Relaxed structures: P63/mmc Mg(10-10) on Pbca HfO2(010)

5 cells of Mg(10-10) on 3 of HfO2(010), with [0001] along [001]; the film is strained by −0.4% and −3.8% in the plane and +1.6% along its normal. The learned potential PET-MAD placed the film on the substrate, for up to three pairs of terminations. DFT then relaxed up to 6 Å on each side of the interface, with the rest of the substrate held and the rest of the film rigid, and the same atoms of each slab alone.

The interface (Hf48Mg50O96), relaxed in r2SCAN+rVV10:
194
Lattice="0 5.2138 0 -15.1111 0 0 0 0 46.08" pbc="T T F"
O -13.054 3.417 6.692
O -8.017 3.417 6.692
O -2.98 3.417 6.692
O -10.538 4.408 6.694
O -5.501 4.408 6.694
O -0.464 4.408 6.694
Hf -11.42 2.945 7.7
Hf -6.383 2.945 7.7
Hf -1.346 2.945 7.7
Hf -13.939 4.876 7.699
Hf -8.902 4.876 7.699
Hf -3.865 4.876 7.699
O -12.625 1.197 8.507
O -7.588 1.197 8.507
O -2.551 1.197 8.507
O -10.107 1.41 8.508
O -5.07 1.41 8.508
O -0.033 1.41 8.508
O -15.073 3.901 9.121
O -12.554 3.921 9.12
O -10.036 3.901 9.121
O -7.517 3.921 9.12
O -4.999 3.901 9.121
O -2.48 3.921 9.12
Hf -11.321 0.232 9.955
Hf -6.284 0.232 9.955
Hf -1.247 0.232 9.955
Hf -13.84 2.375 9.956
Hf -8.803 2.375 9.956
Hf -3.766 2.375 9.956
O -14.477 0.657 10.898
O -9.44 0.657 10.898
O -4.403 0.657 10.898
O -11.959 1.951 10.899
O -6.922 1.951 10.899
O -1.885 1.951 10.899
O -14.456 3.249 11.714
O -9.419 3.249 11.714
O -4.382 3.249 11.714
O -11.938 4.573 11.714
O -6.901 4.573 11.714
O -1.864 4.573 11.714
Hf -11.304 2.79 12.655
Hf -6.267 2.79 12.655
Hf -1.23 2.79 12.655
Hf -13.823 5.031 12.655
Hf -8.786 5.031 12.655
Hf -3.749 5.031 12.655
O -10.086 1.242 13.569
O -5.049 1.242 13.569
O -0.012 1.242 13.569
O -12.605 1.365 13.569
O -7.568 1.365 13.569
O -2.531 1.365 13.569
O -12.58 3.849 14.038
O -7.543 3.849 14.038
O -2.506 3.849 14.038
O -15.099 3.972 14.038
O -10.062 3.972 14.038
O -5.025 3.972 14.038
Hf -11.362 0.183 14.951
Hf -6.325 0.183 14.951
Hf -1.288 0.183 14.951
Hf -13.881 2.424 14.951
Hf -8.844 2.424 14.951
Hf -3.807 2.424 14.951
O -13.255 0.645 15.885
O -8.218 0.645 15.885
O -3.181 0.645 15.885
O -10.736 1.962 15.885
O -5.699 1.962 15.885
O -0.662 1.962 15.885
O -13.255 3.252 16.705
O -8.218 3.252 16.705
O -3.181 3.252 16.705
O -10.736 4.569 16.705
O -5.699 4.569 16.705
O -0.662 4.569 16.705
Hf -11.362 2.79 17.639
Hf -6.325 2.79 17.639
Hf -1.288 2.79 17.639
Hf -13.881 5.031 17.639
Hf -8.844 5.031 17.639
Hf -3.807 5.031 17.639
O -12.58 1.242 18.553
O -7.543 1.242 18.553
O -2.506 1.242 18.553
O -15.099 1.365 18.553
O -10.062 1.365 18.553
O -5.025 1.365 18.553
O -10.086 3.849 19.021
O -5.049 3.849 19.021
O -0.012 3.849 19.021
O -12.605 3.972 19.021
O -7.568 3.972 19.021
O -2.531 3.972 19.021
Hf -11.304 0.183 19.935
Hf -6.267 0.183 19.935
Hf -1.23 0.183 19.935
Hf -13.823 2.424 19.935
Hf -8.786 2.424 19.935
Hf -3.749 2.424 19.935
O -14.446 0.648 20.869
O -9.411 0.644 20.872
O -4.379 0.651 20.882
O -11.934 1.959 20.883
O -6.898 1.959 20.868
O -1.867 1.954 20.902
O -9.422 3.248 21.692
O -14.452 3.265 21.7
O -4.373 3.267 21.684
O -11.928 4.561 21.679
O -6.905 4.554 21.669
O -1.861 4.56 21.688
Hf -11.3 2.806 22.627
Hf -6.244 2.788 22.601
Hf -13.815 5.039 22.632
Hf -8.782 5.013 22.612
Hf -3.726 5.029 22.635
Hf -1.222 2.808 22.652
O -15.084 1.279 23.522
O -10.045 1.262 23.542
O -7.522 1.302 23.523
O -5.015 1.278 23.526
O -12.541 1.33 23.556
O -2.482 1.316 23.605
O -7.539 3.815 23.984
O -12.559 3.875 24.019
O -5.031 3.976 24.017
O -2.503 3.851 24.054
O -15.094 4.014 24.058
O -10.045 3.977 24.058
Hf -6.346 0.174 24.943
Hf -13.845 2.433 24.87
Hf -8.793 2.389 24.852
Hf -3.807 2.409 24.9
Hf -11.301 0.222 24.991
Hf -1.256 0.259 25.05
O -0.344 1.794 25.935
O -7.945 0.907 26.045
O -12.913 0.965 26.034
O -5.326 1.513 26.029
O -10.413 1.782 26.018
O -2.837 1.049 26.137
Mg -11.89 2.262 27.348
Mg -4.19 5.173 27.299
Mg -13.399 4.852 27.513
Mg -5.819 2.66 27.556
Mg -9.015 2.043 27.656
Mg -14.958 2.416 27.74
Mg -2.719 2.478 27.737
Mg -7.657 4.77 27.716
Mg -10.542 4.62 28.522
Mg -1.204 4.888 28.537
Mg -13.354 1.705 30.118
Mg -7.347 1.735 30.13
Mg -4.318 1.675 30.117
Mg -10.402 1.873 30.263
Mg -1.288 1.946 30.345
Mg -5.839 4.319 30.909
Mg -8.834 4.399 31.115
Mg -2.847 4.399 31.137
Mg -14.863 4.407 31.178
Mg -11.889 4.386 31.215
Mg -14.899 1.767 32.966
Mg -11.876 1.767 32.966
Mg -8.854 1.767 32.966
Mg -5.832 1.767 32.966
Mg -2.81 1.767 32.966
Mg -13.387 4.374 33.932
Mg -10.365 4.374 33.932
Mg -7.343 4.374 33.932
Mg -4.321 4.374 33.932
Mg -1.298 4.374 33.932
Mg -13.39 1.767 35.749
Mg -10.368 1.767 35.749
Mg -7.346 1.767 35.749
Mg -4.324 1.767 35.749
Mg -1.302 1.767 35.749
Mg -14.902 4.373 36.686
Mg -11.879 4.373 36.686
Mg -8.857 4.373 36.686
Mg -5.835 4.373 36.686
Mg -2.813 4.373 36.686
Mg -14.904 1.765 38.569
Mg -11.882 1.765 38.569
Mg -8.86 1.765 38.569
Mg -5.838 1.765 38.569
Mg -2.815 1.765 38.569
Mg -13.393 4.372 39.422
Mg -10.37 4.372 39.422
Mg -7.348 4.372 39.422
Mg -4.326 4.372 39.422
Mg -1.304 4.372 39.422

The strained slab of P63/mmc Mg(10-10) alone (Mg50), relaxed in r2SCAN+rVV10:
50
Lattice="0 5.2138 0 -15.1111 0 0 0 0 25.6" pbc="T T F"
Mg -14.868 1.802 6.683
Mg -11.846 1.802 6.683
Mg -8.824 1.802 6.683
Mg -5.801 1.802 6.683
Mg -2.779 1.802 6.683
Mg -13.357 4.409 7.581
Mg -10.335 4.409 7.581
Mg -7.313 4.409 7.581
Mg -4.29 4.409 7.581
Mg -1.268 4.409 7.581
Mg -13.357 1.802 9.497
Mg -10.335 1.802 9.497
Mg -7.312 1.802 9.497
Mg -4.29 1.802 9.497
Mg -1.268 1.802 9.497
Mg -14.868 4.409 10.465
Mg -11.846 4.409 10.465
Mg -8.824 4.409 10.465
Mg -5.801 4.409 10.465
Mg -2.779 4.409 10.465
Mg -14.868 1.802 12.317
Mg -11.845 1.802 12.317
Mg -8.823 1.802 12.317
Mg -5.801 1.802 12.317
Mg -2.779 1.802 12.317
Mg -13.357 4.409 13.282
Mg -10.334 4.409 13.282
Mg -7.312 4.409 13.282
Mg -4.29 4.409 13.282
Mg -1.268 4.409 13.282
Mg -13.36 1.802 15.099
Mg -10.337 1.802 15.099
Mg -7.315 1.802 15.099
Mg -4.293 1.802 15.099
Mg -1.271 1.802 15.099
Mg -14.871 4.407 16.037
Mg -11.849 4.407 16.037
Mg -8.826 4.407 16.037
Mg -5.804 4.407 16.037
Mg -2.782 4.407 16.037
Mg -14.873 1.8 17.92
Mg -11.851 1.8 17.92
Mg -8.829 1.8 17.92
Mg -5.807 1.8 17.92
Mg -2.785 1.8 17.92
Mg -13.362 4.407 18.772
Mg -10.339 4.407 18.772
Mg -7.317 4.407 18.772
Mg -4.295 4.407 18.772
Mg -1.273 4.407 18.772
